Relaxed structures: P4/mmm TiAl(101) on Fm-3m CaSe(100)

6 cells of TiAl(101) on 5 of CaSe(100), with [1-1-1] along [001]; the film is strained by +4.4% and +1.0% in the plane and −0.9% along its normal. The learned potential PET-MAD placed the film on the substrate, for up to three pairs of terminations. DFT then relaxed up to 6 Å on each side of the interface, with the rest of the substrate held and the rest of the film rigid, and the same atoms of each slab alone.

The interface (30 Al, 35 Ca, 35 Se and 30 Ti atoms), relaxed in r2SCAN+rVV10:
130
Lattice="4.1864 4.1864 0 -12.5591 8.3727 0 0 0 43.2" pbc="T T F"
Se -2.093 2.092 6.728
Se 2.093 2.092 6.728
Se -6.279 6.279 6.728
Se -2.093 6.279 6.728
Se -6.279 10.465 6.728
Ca 0.001 -0.001 6.84
Ca -4.186 4.185 6.84
Ca 0.001 4.185 6.84
Ca -8.372 8.372 6.84
Ca -4.186 8.372 6.84
Ca -2.093 2.093 9.693
Ca 2.094 2.093 9.693
Se -4.188 4.186 9.734
Se -0.002 4.186 9.734
Se 4.185 4.186 9.734
Ca -6.279 6.279 9.693
Ca -2.093 6.279 9.693
Se -8.374 8.372 9.734
Se -4.188 8.372 9.734
Ca -6.279 10.466 9.693
Ca 0 0 12.672
Se -2.093 2.093 12.672
Se 2.093 2.093 12.672
Ca -4.186 4.186 12.672
Ca 0 4.186 12.672
Se -6.279 6.279 12.672
Se -2.093 6.279 12.672
Ca -8.373 8.373 12.672
Ca -4.186 8.373 12.672
Se -6.279 10.466 12.672
Se 0 0 15.632
Ca -2.093 2.093 15.632
Ca 2.093 2.093 15.632
Se -4.186 4.186 15.632
Se 0 4.186 15.632
Ca -6.279 6.279 15.632
Ca -2.093 6.279 15.632
Se -8.373 8.373 15.632
Se -4.186 8.373 15.632
Ca -6.279 10.466 15.632
Ca 0 0 18.592
Se -2.093 2.093 18.592
Se 2.093 2.093 18.592
Ca -4.186 4.186 18.592
Ca 0 4.186 18.592
Se -6.279 6.279 18.592
Se -2.093 6.279 18.592
Ca -8.373 8.373 18.592
Ca -4.186 8.373 18.592
Se -6.279 10.466 18.592
Se 0.034 0.081 21.494
Ca -2.041 2.139 21.544
Se -8.405 8.316 21.487
Ca -6.327 10.422 21.52
Ca -10.404 10.521 21.523
Se -4.167 4.178 21.58
Se 0.048 4.228 21.576
Ca -6.327 6.229 21.585
Ca -2.089 6.286 21.568
Se -4.233 8.328 21.552
Ca -8.54 8.262 24.367
Ca -12.337 8.492 24.378
Se -6.471 10.354 24.437
Se -10.246 10.62 24.436
Ca -4.178 4.204 24.516
Ca 0.159 4.28 24.525
Se -2.065 6.284 24.463
Ca -4.334 8.282 24.496
Se -6.469 6.193 24.706
Se -1.843 2.147 24.982
Ti -8.203 10.544 27.052
Ti -1.99 6.405 27.155
Al 1.459 2.871 27.308
Ti -6.822 5.035 27.314
Al -10.324 8.466 27.288
Ti -1.286 3.615 27.398
Al 0.723 5.646 27.392
Al -4.665 7.149 27.448
Ti -7.52 7.793 27.447
Al -5.386 9.858 27.363
Ti -0.57 0.832 27.452
Al -4.068 4.279 27.483
Ti -9.771 10.088 29.5
Al -0.001 2.419 29.621
Ti -2.794 3.092 29.633
Al -5.585 3.802 29.599
Ti 2.051 4.498 29.599
Al -0.732 5.211 29.612
Ti -3.48 5.902 29.637
Al -6.257 6.602 29.608
Ti -9.059 7.305 29.627
Al -11.85 7.977 29.578
Al -6.971 9.43 29.586
Ti -4.167 8.713 29.675
Al -1.529 1.94 31.896
Ti 0.564 4.033 31.896
Al -2.227 4.731 31.896
Ti -5.018 5.429 31.896
Al -7.808 6.126 31.896
Ti -0.133 6.824 31.896
Al -2.924 7.522 31.896
Ti -5.715 8.22 31.896
Al -8.506 8.917 31.896
Ti -11.297 9.615 31.896
Ti -6.413 11.011 31.896
Al -9.204 11.708 31.896
Ti -0.293 0.756 34.162
Al 1.805 2.842 34.178
Ti -0.991 3.547 34.162
Al -3.777 4.238 34.178
Ti -6.572 4.943 34.162
Al 1.107 5.633 34.178
Ti -1.688 6.338 34.162
Al -4.475 7.029 34.178
Ti -7.27 7.734 34.162
Al -10.057 8.424 34.178
Al -5.172 9.82 34.178
Ti -7.968 10.524 34.162
Ti -2.534 3.034 36.393
Ti 2.35 4.429 36.393
Ti -3.232 5.825 36.393
Ti -8.814 7.22 36.393
Ti -3.93 8.616 36.393
Ti -9.512 10.011 36.393
Al 0.281 2.362 36.502
Al -5.301 3.758 36.502
Al -0.417 5.153 36.502
Al -5.998 6.549 36.502
Al -11.58 7.944 36.502
Al -6.696 9.34 36.502

The strained slab of P4/mmm TiAl(101) alone (30 Al and 30 Ti atoms), relaxed in r2SCAN+rVV10:
60
Lattice="4.1864 4.1864 0 -12.5591 8.3727 0 0 0 22.4" pbc="T T F"
Al 1.509 2.874 6.598
Al -4.072 4.271 6.598
Al 0.812 5.666 6.598
Al -4.77 7.061 6.598
Al -10.352 8.456 6.598
Al -5.468 9.852 6.599
Ti -0.56 0.809 6.705
Ti -1.257 3.601 6.705
Ti -6.839 4.996 6.705
Ti -1.955 6.392 6.705
Ti -7.537 7.787 6.705
Ti -8.235 10.578 6.705
Al 0.002 2.415 8.913
Ti -2.79 3.105 8.921
Al -5.58 3.811 8.913
Ti 2.094 4.5 8.921
Al -0.696 5.206 8.913
Ti -3.487 5.896 8.921
Al -6.277 6.602 8.913
Ti -9.069 7.291 8.922
Al -11.86 7.997 8.913
Ti -4.185 8.687 8.922
Al -6.975 9.393 8.913
Ti -9.767 10.082 8.922
Al -1.534 1.933 11.201
Ti 0.559 4.026 11.201
Al -2.232 4.724 11.201
Ti -5.023 5.422 11.201
Al -7.814 6.119 11.201
Ti -0.139 6.817 11.201
Al -2.93 7.515 11.201
Ti -5.721 8.213 11.201
Al -8.512 8.91 11.201
Ti -11.303 9.608 11.201
Ti -6.418 11.004 11.201
Al -9.209 11.701 11.201
Ti -0.298 0.749 13.467
Al 1.799 2.836 13.484
Ti -0.996 3.54 13.467
Al -3.783 4.231 13.484
Ti -6.578 4.936 13.467
Al 1.101 5.626 13.484
Ti -1.694 6.331 13.467
Al -4.48 7.022 13.484
Ti -7.276 7.727 13.467
Al -10.062 8.417 13.484
Al -5.178 9.813 13.484
Ti -7.973 10.518 13.467
Ti -2.54 3.027 15.698
Ti 2.344 4.422 15.698
Ti -3.238 5.818 15.698
Ti -8.82 7.213 15.698
Ti -3.935 8.609 15.698
Ti -9.517 10.004 15.698
Al 0.276 2.355 15.807
Al -5.306 3.751 15.807
Al -0.422 5.146 15.807
Al -6.004 6.542 15.807
Al -11.586 7.937 15.807
Al -6.702 9.333 15.807
